Relaxed structures from a DFT study of an interstitial N2 molecule in amorphous In-Ga-Zn oxide (In:Ga:Zn = 5:1:6)

They can include metastable forms and reference structures, such as a clean host or a free molecule. Learned potentials proposed many of the starting structures, and made any amorphous part.

A periodic cell (Ga6In30N2O90Zn36), relaxed in r2SCAN:
164
Lattice="12.7801 0 0 0 12.7801 0 0 0 12.7801" pbc="T T T"
Zn 1.631 3.017 0.009
Zn 1.769 6.085 0.063
Zn 11.786 1.471 0.242
Zn 8.131 6.988 0.204
O 2.103 10.314 0.167
Zn 9.768 3.97 0.336
O 12.061 9.934 0.315
O 7.291 12.735 0.48
O 5.516 9.592 0.608
O 4.171 12.72 0.657
N 4.365 4.902 0.824
In 11.634 6.294 0.767
Zn 4.367 8.075 0.821
N 3.477 4.278 0.973
O 10.78 12.655 0.982
In 8.866 1.028 1.215
O 0.365 2.342 1.236
O 5.641 2.576 1.159
Zn 6.919 4.022 1.361
In 5.69 11.585 1.376
O 8.598 3.019 1.744
O 0.771 5.593 1.67
O 7.967 7.896 1.848
In 8.61 9.824 1.788
O 10.877 4.607 1.982
Zn 2.426 10.104 2.145
O 1.246 8.573 2.278
O 11.164 7.545 2.379
In 12.087 9.4 2.39
Zn 1.154 1.23 2.716
Zn 12.684 4.025 2.672
O 4.351 7.639 2.709
Ga 5.061 1.972 2.769
O 6.655 5.226 2.834
O 10.265 10.389 2.845
O 4.165 10.626 2.759
O 7.046 10.7 2.87
O 3.179 1.569 3.045
O 1.797 11.9 3.018
Zn 10.708 12.297 3.074
O 5.662 0.267 3.185
O 9.018 0.48 3.282
Zn 7.826 6.687 3.251
In 9.447 3.921 3.424
In 1.536 6.711 3.384
In 5.593 9.182 3.376
O 12.347 0.31 3.628
O 2.989 5.235 3.58
In 4.955 5.915 3.793
In 3.712 12.359 3.863
Zn 7.345 12.396 3.943
O 0.834 2.873 3.963
Ga 11.052 6.714 4.001
O 5.042 3.136 4.175
O 9.373 5.922 4.218
O 12.479 5.583 4.285
O 12.372 10.164 4.338
In 2.871 3.331 4.369
O 6.647 7.623 4.512
Ga 0.655 11.664 4.496
O 7.995 3.056 4.648
O 10.832 3.009 4.767
Zn 12.438 1.648 5.113
Zn 10.552 9.839 5.079
O 1.843 7.628 5.241
In 9.279 1.593 5.331
O 11.155 7.966 5.325
O 5.137 9.793 5.353
O 8.666 10.21 5.353
O 1.899 10.413 5.595
Zn 3.327 9.01 5.712
O 7.602 0.174 5.85
In 6.393 3.7 5.75
O 5.017 5.283 5.776
Zn 0.437 8.967 5.8
O 10.383 12.599 5.817
O 3.903 12.509 5.908
In 7.185 8.911 6.032
In 12.069 4.493 6.078
Zn 8.829 6.097 6.079
O 0.507 12.679 6.072
O 2.968 2.651 6.257
Ga 8.885 11.682 6.382
Zn 5.119 11.184 6.846
O 12.415 2.564 6.912
O 7.549 5.021 6.981
O 1.148 4.834 7.065
O 10.522 5.553 7.1
O 3.838 7.677 7.122
O 8.694 7.791 7.096
O 11.336 10.041 7.122
Zn 11.755 11.953 7.13
In 4.293 1.392 7.193
In 2.11 11.797 7.2
Zn 5.355 6.263 7.269
In 1.984 6.694 7.305
O 9.133 2.215 7.436
In 10.9 7.803 7.444
O 6.02 2.548 7.543
O 0.348 8.048 7.638
O 6.368 9.803 7.697
In 1.588 2.836 7.782
O 3.564 10.459 8.032
In 7.464 1 8.081
O 5.612 12.693 8.145
O 2.509 0.805 8.242
Zn 11.021 2.021 8.161
O 8.628 11.798 8.179
In 8.961 4.253 8.314
Zn 4.814 8.815 8.394
O 11.406 0.244 8.757
Zn 7.814 7.541 8.841
O 5.93 6.972 8.89
Zn 12.533 9.609 8.878
O 0.861 11.246 8.92
O 3.457 3.063 9.139
Zn 7.358 10.674 9.082
O 2.653 6.384 9.486
Zn 5.519 3.061 9.636
O 10.557 3.365 9.553
O 12.419 5.802 9.613
O 10.948 8.341 9.556
O 8.777 5.993 9.665
Zn 9.854 12.314 9.656
Zn 0.235 0.141 9.847
O 0.672 2.228 9.752
O 7.587 3.496 9.889
In 2.697 10.222 9.93
O 8.021 9.07 10.004
Zn 4.901 12.424 9.952
O 8.416 0.797 10.073
Zn 2.682 1.495 10.111
Zn 3.003 4.561 10.212
Zn 0.948 7.064 10.216
O 4.48 9.04 10.35
In 12.46 3.925 10.497
In 10.645 6.373 10.507
O 1.086 9.034 10.502
In 4.483 6.937 10.639
O 6.371 11.318 10.64
O 3.116 12.127 10.614
Zn 9.155 2.484 10.684
O 5.023 4.806 10.67
O 5.522 1.399 10.773
In 7.089 5.304 10.876
O 10.677 11.125 10.921
In 9.778 9.251 11.161
Zn 7.116 0.218 11.387
O 1.562 4.501 11.586
In 6.489 9.389 11.562
O 6.473 7.206 11.757
O 0.189 12.744 11.914
O 2.749 1.694 12.044
O 11.203 4.846 11.989
O 0.295 7.322 12.286
O 10.001 7.392 12.253
O 10.035 2.096 12.384
O 3.314 7.105 12.405
Ga 0.828 9.097 12.379
Zn 4.728 1.603 12.542
Ga 11.563 11.594 12.451
In 2.344 12.384 12.546
O 8.392 9.938 12.559
O 8.031 4.998 12.744

A periodic cell (Ga6In30N2O90Zn36), relaxed in HSE06:
164
Lattice="12.7801 0 0 0 12.7801 0 0 0 12.7801" pbc="T T T"
Zn 1.796 6.09 0.074
Zn 11.779 1.456 0.246
Zn 8.156 6.989 0.185
O 2.088 10.326 0.189
Zn 9.778 3.975 0.347
O 12.072 9.942 0.326
O 7.292 12.743 0.48
O 5.525 9.604 0.58
O 4.176 12.697 0.639
N 4.334 4.873 0.845
In 11.665 6.285 0.763
Zn 4.417 8.061 0.827
N 3.464 4.232 0.979
O 10.765 12.655 0.964
In 8.858 1.036 1.214
O 0.365 2.329 1.228
O 5.638 2.579 1.175
Zn 6.934 4.02 1.382
In 5.691 11.575 1.371
O 0.786 5.599 1.682
O 8.612 3.02 1.764
O 8.045 7.864 1.843
In 8.595 9.804 1.783
O 10.89 4.606 1.984
Zn 2.411 10.113 2.164
O 1.241 8.575 2.327
O 11.202 7.52 2.376
In 12.079 9.384 2.389
Zn 1.149 1.228 2.723
Zn 12.699 4.023 2.667
O 4.388 7.651 2.718
Ga 5.069 1.969 2.783
O 6.626 5.241 2.83
O 10.258 10.376 2.808
O 4.166 10.634 2.757
O 7.038 10.686 2.86
O 3.189 1.57 3.05
Zn 10.704 12.286 3.049
O 1.804 11.908 3.052
O 5.66 0.26 3.18
O 9.022 0.482 3.269
Zn 7.807 6.689 3.26
In 9.472 3.915 3.431
In 1.518 6.705 3.406
In 5.574 9.206 3.419
O 12.341 0.3 3.625
O 2.982 5.237 3.607
In 4.938 5.919 3.781
In 3.716 12.365 3.855
Zn 7.354 12.402 3.924
O 0.849 2.868 3.959
Ga 11.045 6.703 3.998
O 5.046 3.106 4.205
O 9.372 5.91 4.213
O 12.469 5.577 4.303
O 12.354 10.174 4.321
In 2.88 3.321 4.37
O 6.676 7.68 4.513
Ga 0.642 11.664 4.504
O 8.009 3.068 4.65
O 10.829 3.003 4.779
Zn 12.434 1.652 5.106
Zn 10.552 9.835 5.086
In 9.272 1.604 5.339
O 1.815 7.62 5.254
O 11.143 7.958 5.321
O 5.1 9.791 5.369
O 8.674 10.228 5.368
O 1.863 10.416 5.62
O 5.076 5.303 5.745
Zn 3.291 9.02 5.74
O 7.608 0.185 5.838
In 6.41 3.702 5.752
Zn 0.413 8.97 5.797
O 10.378 12.626 5.832
O 3.887 12.522 5.894
In 7.218 8.919 6.04
In 12.074 4.501 6.094
Zn 8.851 6.081 6.087
O 0.504 12.686 6.072
O 2.975 2.679 6.266
Ga 8.886 11.705 6.381
Zn 5.104 11.188 6.841
O 12.424 2.58 6.912
O 7.584 4.989 6.98
O 1.139 4.841 7.09
O 10.541 5.559 7.106
O 3.796 7.666 7.134
O 8.698 7.782 7.098
O 11.341 10.04 7.11
Zn 11.755 11.959 7.129
In 4.29 1.395 7.172
In 2.104 11.813 7.197
Zn 5.301 6.285 7.255
In 1.95 6.701 7.316
O 9.126 2.209 7.444
In 10.895 7.8 7.441
O 6.015 2.537 7.529
O 0.328 8.042 7.642
O 6.367 9.801 7.675
In 1.593 2.844 7.781
O 3.548 10.456 8.013
In 7.459 1.002 8.078
O 5.608 12.703 8.129
O 2.521 0.818 8.232
Zn 11.028 2.026 8.157
O 8.616 11.805 8.173
In 8.954 4.24 8.331
Zn 4.816 8.813 8.381
O 11.399 0.247 8.761
Zn 7.808 7.525 8.846
O 5.915 6.989 8.866
Zn 12.53 9.606 8.862
O 0.858 11.248 8.902
O 3.446 3.085 9.143
Zn 7.35 10.667 9.065
O 2.651 6.399 9.5
O 10.929 8.337 9.542
Zn 5.513 3.063 9.639
O 10.559 3.37 9.551
O 12.415 5.817 9.636
O 0.667 2.251 9.746
O 8.774 5.981 9.677
Zn 9.848 12.312 9.651
Zn 0.223 0.132 9.85
O 7.586 3.5 9.898
In 2.696 10.213 9.901
Zn 4.904 12.424 9.941
O 8.016 9.071 9.995
O 8.407 0.797 10.066
Zn 2.682 1.519 10.104
Zn 3.002 4.582 10.219
Zn 0.954 7.072 10.244
O 4.467 9.037 10.332
In 12.462 3.944 10.489
In 10.638 6.375 10.502
O 1.088 9.054 10.506
In 4.496 6.945 10.632
O 6.37 11.311 10.627
O 3.113 12.102 10.591
Zn 9.161 2.474 10.679
O 5.037 4.824 10.659
O 5.511 1.395 10.774
In 7.093 5.292 10.893
O 10.653 11.117 10.931
In 9.764 9.246 11.146
Zn 7.11 0.206 11.38
O 1.557 4.495 11.596
In 6.496 9.393 11.551
O 6.493 7.21 11.735
O 0.183 12.728 11.907
O 2.745 1.665 12.039
O 11.214 4.857 11.989
O 10.025 7.4 12.231
O 0.329 7.334 12.305
O 10.025 2.104 12.394
O 3.363 7.082 12.413
Ga 0.827 9.118 12.376
Ga 11.555 11.585 12.449
In 2.365 12.362 12.514
Zn 4.734 1.589 12.554
O 8.389 9.906 12.557
O 8.034 4.993 12.744
Zn 1.629 2.991 12.773
